Relaxed structures: P63/mmc V2AlC(0001) on P-31c Ti3O(0001)

3 cells of V2AlC(0001) on 1 of Ti3O(0001), with [1-100] along [11-20]; the film is strained by +2.8% and +2.8% in the plane and −1.8% along its normal. The learned potential PET-MAD placed the film on the substrate, for up to three pairs of terminations. DFT then relaxed up to 6 Å on each side of the interface, with the rest of the substrate held and the rest of the film rigid, and the same atoms of each slab alone.

The interface (6 Al, 6 C, 6 O, 18 Ti and 12 V atoms), relaxed in r2SCAN+rVV10:
48
Lattice="5.127 0 0 -2.5635 4.4401 0 0 0 40.32" pbc="T T F"
O 2.557 1.48 7.284
O 2.559 4.439 7.285
Ti 3.449 0.066 8.231
Ti 0.888 1.416 8.232
Ti 3.342 2.962 8.23
Ti -0.831 1.481 10.496
Ti 1.696 2.976 10.493
Ti -0.865 4.416 10.493
O 0 2.959 11.732
O 2.562 4.439 11.725
Ti 0.827 1.482 12.985
Ti -1.693 2.983 12.985
Ti 0.866 4.415 12.985
Ti 1.689 0.017 15.203
Ti 4.25 1.442 15.203
Ti 1.736 2.946 15.203
O 2.556 1.464 16.448
O 2.555 4.424 16.449
Ti 0.858 1.44 17.698
Ti 3.383 2.943 17.7
Ti 0.854 4.439 17.696
Ti 1.708 0.001 19.963
Ti -0.854 1.48 19.961
Ti 1.71 2.957 19.963
V 0.367 0.639 22.266
V 2.934 2.118 22.267
V 0.369 3.598 22.265
C 3.78 0.627 23.357
C 1.216 2.107 23.355
C -1.346 3.587 23.355
V 2.062 0.612 24.457
V -0.501 2.092 24.459
V 2.062 3.572 24.458
Al 0.356 0.617 26.587
Al 2.92 2.097 26.587
Al 0.356 3.577 26.587
V 2.065 0.617 28.716
V -0.498 2.097 28.716
V 2.065 3.577 28.716
C 3.775 0.617 29.81
C 1.212 2.097 29.81
C -1.352 3.577 29.81
V 0.357 0.619 30.9
V 2.92 2.099 30.9
V 0.357 3.579 30.9
Al 2.075 0.624 33.077
Al -0.488 2.104 33.077
Al 2.075 3.584 33.077

The strained slab of P63/mmc V2AlC(0001) alone (6 Al, 6 C and 12 V atoms), relaxed in r2SCAN+rVV10:
24
Lattice="5.127 0 0 -2.5635 4.4401 0 0 0 24" pbc="T T F"
V 0.318 0.551 6.621
V 2.882 2.031 6.621
V 0.318 3.511 6.621
C 3.738 0.553 7.616
C 1.174 2.033 7.616
C -1.389 3.513 7.616
V 2.029 0.554 8.738
V -0.534 2.034 8.738
V 2.029 3.514 8.738
Al 0.322 0.555 10.878
Al 2.885 2.035 10.878
Al 0.322 3.515 10.878
V 2.031 0.554 13.007
V -0.533 2.034 13.007
V 2.031 3.514 13.007
C 3.741 0.554 14.101
C 1.177 2.035 14.101
C -1.386 3.515 14.101
V 0.322 0.557 15.191
V 2.886 2.037 15.191
V 0.322 3.517 15.191
Al 2.041 0.562 17.368
Al -0.523 2.042 17.368
Al 2.041 3.522 17.368

The interface (6 Al, 6 C, 6 O, 18 Ti and 12 V atoms), relaxed in r2SCAN+rVV10:
48
Lattice="5.127 0 0 -2.5635 4.4401 0 0 0 40.32" pbc="T T F"
O 5.123 0.002 7.27
Ti 3.476 0 8.272
Ti 0.823 1.426 8.278
Ti 3.38 3.015 8.275
Ti -0.832 1.477 10.483
Ti 1.698 2.977 10.481
Ti -0.869 4.414 10.483
O 0.001 2.958 11.723
O 2.561 4.439 11.714
Ti 0.827 1.482 12.975
Ti -1.693 2.983 12.975
Ti 0.866 4.415 12.975
Ti 1.697 0.025 15.193
Ti 4.257 1.457 15.193
Ti 1.737 2.958 15.193
O 0.001 0.001 16.44
O 2.563 1.482 16.439
Ti 3.439 0.037 17.695
Ti 0.874 1.448 17.695
Ti 3.378 2.962 17.695
Ti -0.848 1.498 19.922
Ti 1.694 2.963 19.92
Ti -0.842 4.432 19.922
O 0.001 2.964 21.083
V 0.828 1.512 22.313
V -1.668 2.954 22.314
V 0.833 4.403 22.309
C 1.704 0.004 23.399
C 4.27 1.476 23.406
C 1.715 2.957 23.398
V 5.126 0 24.453
V 2.563 1.479 24.453
V 0.001 2.961 24.496
Al 3.418 0.001 26.601
Al 0.855 1.481 26.601
Al -1.709 2.961 26.601
V 0 0 28.731
V 2.564 1.48 28.731
V 0 2.96 28.731
C 1.71 0 29.825
C -0.853 1.48 29.825
C 1.71 2.96 29.825
V 3.419 0.002 30.915
V 0.855 1.482 30.915
V -1.708 2.962 30.915
Al 0.01 0.007 33.092
Al 2.574 1.487 33.092
Al 0.01 2.967 33.092

The interface (6 Al, 6 C, 6 O, 18 Ti and 12 V atoms), relaxed in r2SCAN+rVV10:
48
Lattice="5.127 0 0 -2.5635 4.4401 0 0 0 40.32" pbc="T T F"
O 2.557 1.48 7.391
O 2.559 4.439 7.392
Ti 3.449 0.066 8.338
Ti 0.888 1.416 8.339
Ti 3.342 2.962 8.337
Ti -0.831 1.481 10.603
Ti 1.696 2.976 10.6
Ti -0.865 4.416 10.6
O 0 2.959 11.838
O 2.562 4.439 11.831
Ti 0.827 1.482 13.091
Ti -1.693 2.983 13.091
Ti 0.866 4.415 13.091
Ti 1.696 0.028 15.305
Ti 4.256 1.456 15.304
Ti 1.739 2.96 15.305
O 0 0.002 16.556
O 2.564 1.482 16.554
Ti 3.429 0.021 17.808
Ti 0.865 1.462 17.81
Ti 3.394 2.962 17.811
Ti 1.717 0.002 20.023
Ti -0.854 1.487 20.023
Ti 1.701 2.966 20.023
Al 5.124 0.003 22.317
Al 2.562 1.482 22.319
Al -0.002 2.964 22.315
V 1.704 0 24.457
V 4.267 1.48 24.457
V 1.704 2.961 24.457
C 0.849 1.478 25.539
C 3.412 2.958 25.539
C 0.848 4.438 25.539
V 2.557 1.477 26.637
V -0.007 2.957 26.637
V 2.556 4.437 26.637
Al 4.265 1.477 28.762
Al 1.701 2.957 28.762
Al -0.862 4.437 28.762
V 2.558 1.475 30.902
V -0.006 2.955 30.902
V 2.558 4.435 30.902
C 0.847 1.473 31.997
C 3.41 2.953 31.997
C 0.847 4.433 31.997
V 4.263 1.473 33.008
V 1.699 2.953 33.008
V -0.864 4.433 33.008

The strained slab of P63/mmc V2AlC(0001) alone (6 Al, 6 C and 12 V atoms), relaxed in r2SCAN+rVV10:
24
Lattice="5.127 0 0 -2.5635 4.4401 0 0 0 24" pbc="T T F"
Al 5.119 0 6.716
Al 2.556 1.48 6.716
Al -0.008 2.96 6.716
V 1.7 0 8.826
V 4.263 1.48 8.826
V 1.7 2.96 8.826
C 3.409 0 9.918
C 0.846 1.48 9.918
C 3.409 2.96 9.918
V 2.553 1.478 11.005
V -0.01 2.958 11.005
V 2.553 4.438 11.005
Al 1.699 0 13.121
Al 4.263 1.48 13.121
Al 1.699 2.96 13.121
V 2.556 1.478 15.262
V -0.007 2.958 15.262
V 2.556 4.439 15.262
C 0.845 1.477 16.356
C 3.409 2.957 16.356
C 0.845 4.437 16.356
V 4.261 1.477 17.367
V 1.698 2.957 17.367
V -0.866 4.437 17.367
